Relaxed structures from a DFT study of Cl substituting for Ru at the coincidence interface of RuAl(110) with Si-terminated 3C-SiC(111)

They can include metastable forms and reference structures, such as a clean host or a free molecule. Learned potentials proposed many of the starting structures, and made any amorphous part.

A periodic cell (Al78C80ClRu77Si80), relaxed in r2SCAN with the first 66 atoms held:
316
Lattice="-8.9482 8.4365 0 -5.9655 -12.6547 0 -0.5415 -0.1772 22.9711" pbc="T T T"
Si -8.289 -10.577 20.204
Si -5.266 -9.76 20.234
Si -10.53 -8.459 20.198
Si -4.512 -6.818 20.2
Si -12.781 -6.377 20.186
Si -9.772 -5.571 20.23
Si -6.78 -4.674 20.187
Si -14.988 -4.277 20.176
Si -3.815 -3.89 20.176
Si -11.979 -3.455 20.225
Si -9.026 -2.583 20.207
Si -6.049 -1.75 20.206
Si -3.044 -0.958 20.249
Si -11.249 -0.465 20.199
Si -8.294 0.38 20.213
Si -5.274 1.254 20.211
Si -10.504 2.497 20.154
Si -7.533 3.328 20.23
Si -9.776 5.386 20.202
Si -7.515 -7.658 20.253
C -7.003 -9.369 20.807
C -9.242 -7.257 20.842
C -3.278 -5.556 20.793
C -11.516 -5.171 20.834
C -8.513 -4.281 20.769
C -5.529 -3.414 20.829
C -2.553 -2.675 20.818
C -10.742 -2.168 20.755
C -12.961 -0.067 20.777
C -10.011 0.809 20.804
C -7.011 1.589 20.839
C -9.258 3.713 20.79
C -6.299 4.602 20.774
C -8.579 6.693 20.828
C -6.235 -6.356 20.936
C -13.73 -3.068 20.883
C -7.768 -1.312 20.882
C -4.812 -0.457 20.858
C -1.851 0.372 20.894
C -4.04 2.533 20.858
Ru -6.372 -0.106 22.499
Ru -6.388 -4.475 22.636
Ru -15.377 -4.432 22.608
Ru -3.488 -0.151 22.619
Ru -9.481 -8.559 22.699
Ru -6.478 -8.618 22.744
Ru -3.326 -4.41 22.695
Ru -9.369 -4.341 22.678
Ru -9.439 -0.077 22.74
Al -11.008 1.851 22.734
Al -10.937 -6.439 22.801
Ru -12.351 -4.352 22.76
Al -4.968 -2.362 22.795
Al -2.024 -2.256 22.817
Al -10.909 -2.214 22.808
Al -7.884 -2.237 22.832
Al -7.847 1.945 22.787
Ru -6.439 4.141 22.818
Al -7.944 6.161 22.79
Al -7.885 -10.7 22.891
Al -7.975 -6.51 22.857
Al -4.991 -6.472 22.894
Al -13.923 -2.303 22.874
Ru -12.575 -0.149 22.872
Al -4.851 2.02 22.853
Ru -9.382 3.953 22.886
Al -7.367 -4.188 1.824
Al -4.38 -4.207 1.825
Ru -5.876 -2.089 1.832
Al -4.419 0.016 1.847
Ru -8.896 2.175 1.818
Ru -8.882 6.313 1.831
Ru -5.906 -10.551 1.903
Al -10.317 -8.415 1.904
Al -7.414 -8.412 1.86
Ru -11.858 -6.31 1.892
Ru -8.896 -6.274 1.884
Ru -5.913 -6.306 1.925
Al -13.36 -4.207 1.89
Al -10.4 -4.174 1.903
Ru -11.869 -2.062 1.881
Ru -8.864 -2.088 1.852
Ru -2.93 -2.067 1.858
Al -10.326 0.016 1.902
Al -7.369 0.025 1.856
Al -1.396 -0.004 1.88
Ru -11.862 2.1 1.898
Ru -5.874 2.124 1.852
Ru -2.894 2.096 1.906
Al -10.447 4.249 1.95
Al -4.474 -8.424 1.979
Al -7.349 4.241 1.987
Ru -5.87 -4.195 3.939
Al -7.367 -10.546 4.028
Ru -8.86 -8.429 3.987
Ru -5.92 -8.427 4.012
Al -10.37 -6.313 4.001
Al -7.393 -6.306 4.003
Al -4.397 -6.322 4.024
Ru -14.848 -4.223 3.982
Ru -11.881 -4.207 3.977
Ru -8.872 -4.198 3.953
Ru -2.936 -4.207 3.994
Al -13.37 -2.093 4.004
Al -10.366 -2.088 3.979
Al -7.375 -2.089 3.972
Al -4.386 -2.086 3.994
Al -1.422 -2.106 3.989
Ru -11.856 0.021 4.006
Ru -8.867 0.028 3.97
Ru -5.888 0.012 3.957
Ru -2.903 0.007 3.98
Al -10.362 2.126 4.011
Al -7.404 2.126 3.972
Al -4.397 2.116 4.003
Ru -8.894 4.226 4
Ru -5.874 4.224 3.992
Al -7.402 6.326 3.989
Al -10.381 -4.202 6.018
Al -7.358 -4.2 6.003
Al -10.358 -8.436 6.074
Al -7.372 -8.436 6.103
Al -4.408 -8.416 6.101
Ru -11.88 -6.319 6.091
Ru -8.863 -6.324 6.086
Ru -5.888 -6.321 6.121
Al -13.372 -4.213 6.08
Al -4.39 -4.211 6.093
Ru -11.883 -2.081 6.082
Ru -8.877 -2.097 6.083
Ru -5.872 -2.102 6.082
Ru -2.885 -2.109 6.141
Al -10.361 0.02 6.088
Al -7.386 0.005 6.072
Al -4.387 0 6.07
Al -1.412 -0.002 6.105
Ru -11.858 2.131 6.141
Ru -8.876 2.126 6.132
Ru -5.911 2.11 6.076
Ru -2.892 2.095 6.108
Al -10.374 4.217 6.106
Al -7.394 4.22 6.065
Ru -8.887 6.32 6.132
Ru -5.882 -10.541 6.152
Al -10.348 -6.363 8.137
Ru -11.841 -4.203 8.134
Ru -8.859 -4.241 8.078
Ru -5.922 -4.246 8.15
Al -10.417 -2.078 8.09
Al -7.386 -2.099 8.116
Al -4.428 2.1 8.104
Ru -5.917 4.229 8.149
Al -7.36 -10.57 8.249
Ru -8.857 -8.46 8.165
Ru -5.874 -8.41 8.237
Al -7.382 -6.378 8.241
Ru -14.834 -4.246 8.222
Al -4.382 -2.137 8.218
Ru -8.875 0.015 8.223
Ru -5.87 -0.021 8.152
Ru -2.913 -0.044 8.239
Ru -11.858 0.063 8.228
Al -7.362 2.11 8.239
Ru -8.856 4.24 8.23
Al -4.411 -6.309 8.277
Ru -2.89 -4.2 8.262
Al -13.306 -2.088 8.258
Al -1.404 -2.109 8.332
Al -10.346 2.152 8.277
Al -7.391 6.346 8.263
Al -10.379 -4.328 10.044
Al -10.373 -8.428 10.106
Al -7.407 -4.314 10.102
Al -4.509 -4.206 10.129
Al -7.403 -8.549 10.194
Al -13.235 -4.155 10.162
Ru -5.972 -2.143 10.249
Al -7.239 0.047 10.204
Al -1.448 0.035 10.243
Al -10.495 0.241 10.212
Al -10.245 4.201 10.219
Al -7.353 4.221 10.196
Al -4.412 -8.456 10.267
Ru -11.835 -6.36 10.342
Al -4.433 -0.128 10.264
Ru -5.713 2.092 10.324
Ru -2.967 2.079 10.318
Ru -5.809 -10.572 10.377
Ru -8.973 -6.309 10.371
Ru -11.701 -2.079 10.47
Ru -8.756 2.027 10.545
Ru -6.021 -6.377 10.749
Ru -11.968 2.256 10.655
Ru -8.816 6.488 10.747
Ru -2.894 -2.299 10.843
Cl -9.308 -2.284 10.874
Si -10.42 2.419 12.536
Si -8.318 -10.525 12.596
Si -5.391 -9.758 12.594
Si -7.606 -7.561 12.628
Si -4.531 -6.816 12.605
Si -12.747 -6.382 12.555
Si -9.765 -5.508 12.562
Si -6.789 -4.583 12.626
Si -15.013 -4.173 12.613
Si -3.86 -3.77 12.643
Si -12.022 -3.292 12.632
Si -6.068 -1.659 12.566
Si -5.362 1.335 12.619
Si -7.623 3.254 12.62
Si -10.59 -8.484 12.666
Si -3.125 -0.767 12.693
Si -11.358 -0.548 12.674
Si -8.344 0.522 12.658
Si -9.812 5.444 12.66
Si -9.053 -2.505 12.993
C -3.296 -5.499 13.134
C -6.311 -6.319 13.189
C -11.518 -5.051 13.197
C -2.59 -2.512 13.21
C -8.532 6.737 13.169
C -7.092 -9.259 13.284
C -9.333 -7.197 13.288
C -8.533 -4.23 13.301
C -5.554 -3.36 13.302
C -13.761 -2.971 13.322
C -7.791 -1.225 13.302
C -4.851 -0.381 13.286
C -13.069 -0.061 13.288
C -1.83 0.435 13.284
C -10.092 0.752 13.322
C -4.078 2.523 13.344
C -9.33 3.767 13.299
C -6.364 4.581 13.261
C -7.064 1.66 13.397
C -10.774 -2.144 13.46
Si -6.296 -6.357 15.142
Si -3.309 -5.532 15.106
Si -11.527 -5.087 15.127
Si -8.546 6.714 15.13
Si -7.073 -9.288 15.168
Si -9.305 -7.205 15.178
Si -8.535 -4.252 15.202
Si -5.558 -3.39 15.172
Si -13.773 -2.98 15.187
Si -2.601 -2.542 15.157
Si -7.782 -1.254 15.207
Si -4.828 -0.412 15.172
Si -13.039 -0.046 15.172
Si -1.835 0.414 15.173
Si -10.053 0.788 15.191
Si -7.056 1.669 15.227
Si -4.07 2.515 15.207
Si -9.31 3.761 15.167
Si -6.329 4.598 15.155
Si -10.788 -2.14 15.289
C -5.044 -5.103 15.74
C -11.05 4.19 15.749
C -6.558 -10.985 15.798
C -8.787 -8.879 15.83
C -5.813 -8.042 15.792
C -11.043 -6.779 15.772
C -8.03 -5.949 15.782
C -13.27 -4.687 15.765
C -10.275 -3.854 15.831
C -7.286 -2.976 15.803
C -4.316 -2.12 15.784
C -12.532 -1.726 15.836
C -1.334 -1.301 15.759
C -9.52 -0.878 15.847
C -6.541 -0.019 15.846
C -3.562 0.815 15.819
C -11.789 1.226 15.773
C -8.809 2.071 15.805
C -5.807 2.93 15.827
C -8.06 5.026 15.773
Si -6.552 -10.993 17.686
Si -8.783 -8.882 17.712
Si -5.798 -8.058 17.698
Si -11.034 -6.789 17.674
Si -8.028 -5.956 17.692
Si -5.046 -5.114 17.653
Si -13.264 -4.688 17.668
Si -10.274 -3.853 17.717
Si -7.285 -2.987 17.692
Si -4.31 -2.144 17.684
Si -12.515 -1.731 17.712
Si -1.332 -1.316 17.678
Si -9.521 -0.878 17.711
Si -6.541 -0.025 17.72
Si -3.561 0.809 17.705
Si -11.774 1.217 17.67
Si -8.788 2.064 17.687
Si -5.799 2.93 17.698
Si -11.037 4.175 17.659
Si -8.049 5.01 17.676
C -8.28 -10.589 18.323
C -5.294 -9.761 18.324
C -10.518 -8.466 18.304
C -7.515 -7.629 18.341
C -4.553 -6.794 18.302
C -12.778 -6.375 18.292
C -9.77 -5.549 18.321
C -6.773 -4.693 18.288
C -15.008 -4.261 18.29
C -3.818 -3.844 18.276
C -12.02 -3.438 18.316
C -9.009 -2.578 18.317
C -6.037 -1.726 18.323
C -3.064 -0.894 18.335
C -11.258 -0.466 18.295
C -8.276 0.377 18.327
C -5.285 1.238 18.329
C -10.527 2.48 18.272
C -7.536 3.316 18.312
C -9.783 5.427 18.288

A periodic cell (Al78C80ClRu77Si80), relaxed in r2SCAN with the first 66 atoms held:
316
Lattice="-8.9482 8.4365 0 -5.9655 -12.6547 0 -0.5415 -0.1772 22.9711" pbc="T T T"
Si -8.289 -10.577 20.204
Si -5.266 -9.76 20.234
Si -10.53 -8.459 20.198
Si -4.512 -6.818 20.2
Si -12.781 -6.377 20.186
Si -9.772 -5.571 20.23
Si -6.78 -4.674 20.187
Si -14.988 -4.277 20.176
Si -3.815 -3.89 20.176
Si -11.979 -3.455 20.225
Si -9.026 -2.583 20.207
Si -6.049 -1.75 20.206
Si -3.044 -0.958 20.249
Si -11.249 -0.465 20.199
Si -8.294 0.38 20.213
Si -5.274 1.254 20.211
Si -10.504 2.497 20.154
Si -7.533 3.328 20.23
Si -9.776 5.386 20.202
Si -7.515 -7.658 20.253
C -7.003 -9.369 20.807
C -9.242 -7.257 20.842
C -3.278 -5.556 20.793
C -11.516 -5.171 20.834
C -8.513 -4.281 20.769
C -5.529 -3.414 20.829
C -2.553 -2.675 20.818
C -10.742 -2.168 20.755
C -12.961 -0.067 20.777
C -10.011 0.809 20.804
C -7.011 1.589 20.839
C -9.258 3.713 20.79
C -6.299 4.602 20.774
C -8.579 6.693 20.828
C -6.235 -6.356 20.936
C -13.73 -3.068 20.883
C -7.768 -1.312 20.882
C -4.812 -0.457 20.858
C -1.851 0.372 20.894
C -4.04 2.533 20.858
Ru -6.372 -0.106 22.499
Ru -6.388 -4.475 22.636
Ru -15.377 -4.432 22.608
Ru -3.488 -0.151 22.619
Ru -9.481 -8.559 22.699
Ru -6.478 -8.618 22.744
Ru -3.326 -4.41 22.695
Ru -9.369 -4.341 22.678
Ru -9.439 -0.077 22.74
Al -11.008 1.851 22.734
Al -10.937 -6.439 22.801
Ru -12.351 -4.352 22.76
Al -4.968 -2.362 22.795
Al -2.024 -2.256 22.817
Al -10.909 -2.214 22.808
Al -7.884 -2.237 22.832
Al -7.847 1.945 22.787
Ru -6.439 4.141 22.818
Al -7.944 6.161 22.79
Al -7.885 -10.7 22.891
Al -7.975 -6.51 22.857
Al -4.991 -6.472 22.894
Al -13.923 -2.303 22.874
Ru -12.575 -0.149 22.872
Al -4.851 2.02 22.853
Ru -9.382 3.953 22.886
Al -7.357 -4.177 1.823
Al -4.379 -4.198 1.832
Ru -5.873 -2.075 1.832
Ru -8.89 2.186 1.825
Ru -8.878 6.326 1.832
Ru -5.899 -10.541 1.908
Al -10.314 -8.403 1.907
Al -7.407 -8.403 1.861
Ru -11.853 -6.299 1.891
Ru -8.89 -6.262 1.882
Ru -5.903 -6.297 1.921
Al -13.351 -4.197 1.896
Al -10.395 -4.163 1.906
Ru -11.864 -2.053 1.882
Ru -8.861 -2.079 1.858
Ru -2.929 -2.058 1.857
Al -10.319 0.026 1.911
Al -7.366 0.035 1.86
Al -4.415 0.027 1.851
Al -1.392 0.007 1.883
Ru -11.854 2.107 1.9
Ru -5.872 2.138 1.857
Ru -2.89 2.105 1.906
Al -4.466 -8.415 1.984
Al -10.441 4.26 1.955
Al -7.345 4.254 1.993
Al -7.364 -10.53 4.034
Ru -8.849 -8.409 3.986
Ru -5.903 -8.419 4.014
Al -10.361 -6.287 3.993
Al -7.361 -6.288 3.981
Al -4.389 -6.304 4.027
Ru -14.834 -4.201 3.984
Ru -11.862 -4.183 3.988
Ru -8.848 -4.169 3.953
Ru -5.87 -4.174 3.952
Ru -2.93 -4.188 3.999
Al -13.33 -2.075 4.023
Al -10.365 -2.063 3.993
Al -7.362 -2.059 3.977
Al -4.389 -2.063 3.99
Al -1.427 -2.082 3.975
Ru -11.842 0.041 4.02
Ru -5.884 0.046 3.964
Ru -2.899 0.026 3.981
Ru -8.855 0.054 3.983
Al -10.351 2.148 4.014
Al -4.398 2.143 4.014
Al -7.387 2.156 4.003
Ru -8.883 4.251 4.011
Ru -5.866 4.253 4.003
Al -7.385 6.352 3.989
Ru -8.803 -6.284 6.038
Al -10.326 -4.173 6.026
Al -7.359 -4.163 6.045
Ru -5.851 -10.52 6.136
Al -10.349 -8.391 6.08
Al -7.346 -8.423 6.095
Al -4.381 -8.403 6.107
Ru -11.851 -6.268 6.111
Ru -5.874 -6.295 6.131
Al -13.363 -4.189 6.089
Al -4.387 -4.185 6.103
Ru -5.864 -2.073 6.09
Ru -2.892 -2.08 6.131
Ru -8.867 -2.048 6.082
Al -10.356 0.048 6.104
Al -4.389 0.039 6.066
Al -1.398 0.029 6.102
Al -7.358 0.06 6.082
Ru -2.895 2.124 6.114
Ru -11.841 2.158 6.148
Ru -5.886 2.177 6.131
Al -10.375 4.251 6.117
Al -7.36 4.266 6.108
Ru -8.896 6.345 6.094
Ru -11.836 -2.074 6.151
Ru -8.872 2.17 6.155
Al -10.221 -6.27 7.998
Ru -8.879 -4.162 8.137
Al -7.379 -2.05 8.121
Al -7.438 6.385 8.133
Al -7.322 -10.529 8.157
Ru -8.842 -8.396 8.151
Ru -5.863 -8.356 8.234
Al -7.381 -6.296 8.243
Ru -14.817 -4.233 8.245
Ru -11.806 -4.168 8.164
Ru -5.909 -4.216 8.179
Al -4.374 -2.116 8.23
Ru -5.83 0.023 8.166
Ru -2.899 -0.033 8.222
Ru -11.856 0.1 8.244
Ru -8.851 0.084 8.201
Al -4.399 2.128 8.178
Ru -8.847 4.283 8.249
Al -4.394 -6.274 8.284
Ru -2.886 -4.175 8.273
Al -13.308 -2.052 8.278
Al -1.406 -2.095 8.292
Al -10.336 -2 8.251
Al -10.353 2.162 8.319
Al -7.332 2.158 8.259
Ru -5.853 4.32 8.274
Al -10.137 -8.665 10.193
Al -7.382 -8.468 10.175
Cl -11.351 -6.596 10.212
Al -7.459 -4.168 10.167
Al -4.504 -4.191 10.155
Al -13.286 -4.075 10.189
Al -10.204 -3.967 10.214
Al -1.426 -0.045 10.244
Al -10.393 0.063 10.234
Al -7.239 0.091 10.188
Ru -2.775 2.012 10.239
Al -10.272 4.209 10.233
Al -7.458 4.158 10.226
Al -4.404 -8.432 10.278
Ru -5.948 -2.079 10.254
Ru -8.756 -1.991 10.331
Al -4.402 -0.055 10.285
Ru -5.888 -10.509 10.353
Ru -9.013 -6.267 10.352
Ru -11.802 -2.079 10.446
Ru -5.743 2.138 10.388
Ru -8.805 2.057 10.551
Ru -11.976 2.211 10.638
Ru -6.094 -6.272 10.802
Ru -2.881 -2.31 10.874
Ru -8.732 6.556 10.926
Si -10.424 2.387 12.54
Si -8.355 -10.555 12.583
Si -5.382 -9.779 12.585
Si -7.611 -7.603 12.643
Si -4.526 -6.836 12.604
Si -12.846 -6.364 12.61
Si -9.73 -5.512 12.6
Si -12.018 -3.31 12.598
Si -9.053 -2.542 12.639
Si -6.087 -1.666 12.579
Si -11.337 -0.599 12.635
Si -5.386 1.309 12.645
Si -7.652 3.229 12.623
Si -10.613 -8.566 12.687
Si -6.797 -4.64 12.679
Si -15.041 -4.21 12.659
Si -3.877 -3.796 12.657
Si -3.141 -0.783 12.713
Si -8.362 0.466 12.658
Si -9.854 5.401 12.694
C -3.302 -5.521 13.142
C -11.54 -5.095 13.145
C -6.308 -6.368 13.201
C -2.623 -2.534 13.228
C -6.386 4.585 13.223
C -8.604 6.709 13.236
C -7.098 -9.297 13.277
C -9.348 -7.234 13.269
C -8.531 -4.244 13.297
C -5.575 -3.381 13.296
C -13.772 -3.002 13.303
C -7.808 -1.258 13.278
C -4.863 -0.402 13.3
C -13.062 -0.088 13.271
C -1.852 0.416 13.303
C -10.103 0.724 13.317
C -9.348 3.738 13.319
C -10.751 -2.192 13.403
C -7.093 1.638 13.397
C -4.091 2.476 13.38
Si -3.315 -5.548 15.11
Si -11.536 -5.104 15.102
Si -6.341 4.591 15.144
Si -7.078 -9.309 15.165
Si -9.313 -7.225 15.173
Si -6.303 -6.381 15.152
Si -8.545 -4.254 15.178
Si -5.575 -3.402 15.173
Si -13.778 -2.994 15.174
Si -2.616 -2.555 15.172
Si -10.777 -2.167 15.229
Si -7.811 -1.285 15.174
Si -4.844 -0.428 15.185
Si -13.04 -0.067 15.159
Si -1.849 0.402 15.187
Si -10.063 0.766 15.183
Si -7.075 1.648 15.229
Si -4.082 2.491 15.222
Si -9.323 3.74 15.182
Si -8.57 6.695 15.162
C -5.053 -5.116 15.738
C -6.562 -11.002 15.8
C -8.794 -8.896 15.829
C -5.815 -8.064 15.791
C -11.052 -6.793 15.759
C -8.039 -5.962 15.772
C -13.278 -4.703 15.757
C -10.285 -3.874 15.81
C -7.299 -2.99 15.8
C -4.331 -2.135 15.791
C -12.526 -1.746 15.812
C -1.352 -1.313 15.78
C -9.533 -0.901 15.832
C -6.562 -0.041 15.839
C -3.574 0.796 15.837
C -11.797 1.21 15.771
C -8.823 2.052 15.812
C -5.824 2.92 15.819
C -11.061 4.177 15.758
C -8.069 5.007 15.781
Si -6.553 -11.002 17.686
Si -8.786 -8.89 17.711
Si -5.8 -8.07 17.696
Si -11.039 -6.797 17.668
Si -8.034 -5.965 17.685
Si -5.052 -5.122 17.653
Si -13.266 -4.694 17.664
Si -10.28 -3.862 17.701
Si -7.295 -2.996 17.686
Si -4.32 -2.153 17.69
Si -12.513 -1.742 17.695
Si -1.341 -1.324 17.69
Si -9.529 -0.892 17.698
Si -6.553 -0.037 17.713
Si -3.568 0.799 17.714
Si -11.779 1.206 17.667
Si -8.796 2.051 17.689
Si -5.809 2.922 17.695
Si -11.044 4.166 17.664
Si -8.053 4.999 17.681
C -8.283 -10.596 18.325
C -5.292 -9.771 18.321
C -10.524 -8.474 18.3
C -7.517 -7.637 18.34
C -4.557 -6.802 18.301
C -12.781 -6.382 18.29
C -9.775 -5.556 18.316
C -6.779 -4.701 18.286
C -15.01 -4.268 18.291
C -3.824 -3.851 18.279
C -12.022 -3.446 18.312
C -9.017 -2.589 18.313
C -6.045 -1.734 18.323
C -3.073 -0.902 18.343
C -11.262 -0.475 18.292
C -8.285 0.365 18.326
C -5.294 1.231 18.328
C -10.534 2.472 18.274
C -7.542 3.306 18.316
C -9.787 5.419 18.292
